Relaxed point defects in Zr6ON (R-3)

Each is one defect in a periodic cell, named by the atoms that it adds and removes. Nearby atoms may have rearranged, and its site needn't be the most stable one. Unless it was free, the lattice is the bulk crystal's, which may come from another functional.

One N vacancy (N6O7Zr42), relaxed in r2SCAN:
55
Lattice="2.8288 8.1662 -5.2317 -5.6577 6.5329 5.2317 8.4865 1.6332 5.2317" pbc="T T T"
Zr 1.96 3.251 -1.32
Zr 1.844 6.48 -1.324
Zr 4.781 8.156 -1.324
Zr 1.861 9.862 -1.324
Zr 7.52 9.871 -1.32
Zr -0.993 11.377 -1.32
O 0 0 0
O 2.822 4.911 0.004
O 0.013 9.8 0.004
O 5.651 9.788 0.004
Zr 0.878 1.647 1.323
Zr 3.823 3.328 1.317
Zr 0.968 4.837 1.32
Zr 6.625 4.825 1.318
Zr -1.963 6.549 1.318
Zr 3.77 6.518 1.333
Zr 0.931 8.175 1.333
Zr 6.643 8.219 1.32
Zr -1.858 9.725 1.317
Zr 9.45 9.736 1.323
Zr 3.785 9.805 1.333
Zr 0.876 11.443 1.32
Zr 6.522 11.446 1.317
Zr -1.842 13.115 1.323
Zr 3.825 13.124 1.318
N -0.001 3.262 2.613
N 5.661 3.263 2.618
N -2.833 8.165 2.618
N 8.491 8.167 2.613
N -0.003 13.069 2.613
N 5.659 13.07 2.618
Zr 1.833 3.208 3.914
Zr 7.499 3.217 3.908
Zr -0.864 4.886 3.914
Zr 4.781 4.89 3.911
Zr 1.872 6.527 3.899
Zr -3.792 6.596 3.908
Zr 7.516 6.608 3.914
Zr -0.985 8.113 3.911
Zr 4.726 8.157 3.899
Zr 1.888 9.814 3.899
Zr 7.621 9.783 3.914
Zr -0.967 11.508 3.914
Zr 4.69 11.496 3.911
Zr 1.835 13.005 3.914
Zr 4.78 14.685 3.908
O 0.006 6.545 5.228
O 5.644 6.533 5.228
O 2.836 11.421 5.228
Zr 6.651 4.956 6.552
Zr -1.863 6.461 6.552
Zr 3.797 6.47 6.556
Zr 0.876 8.176 6.556
Zr 3.814 9.852 6.556
Zr 3.698 13.082 6.552
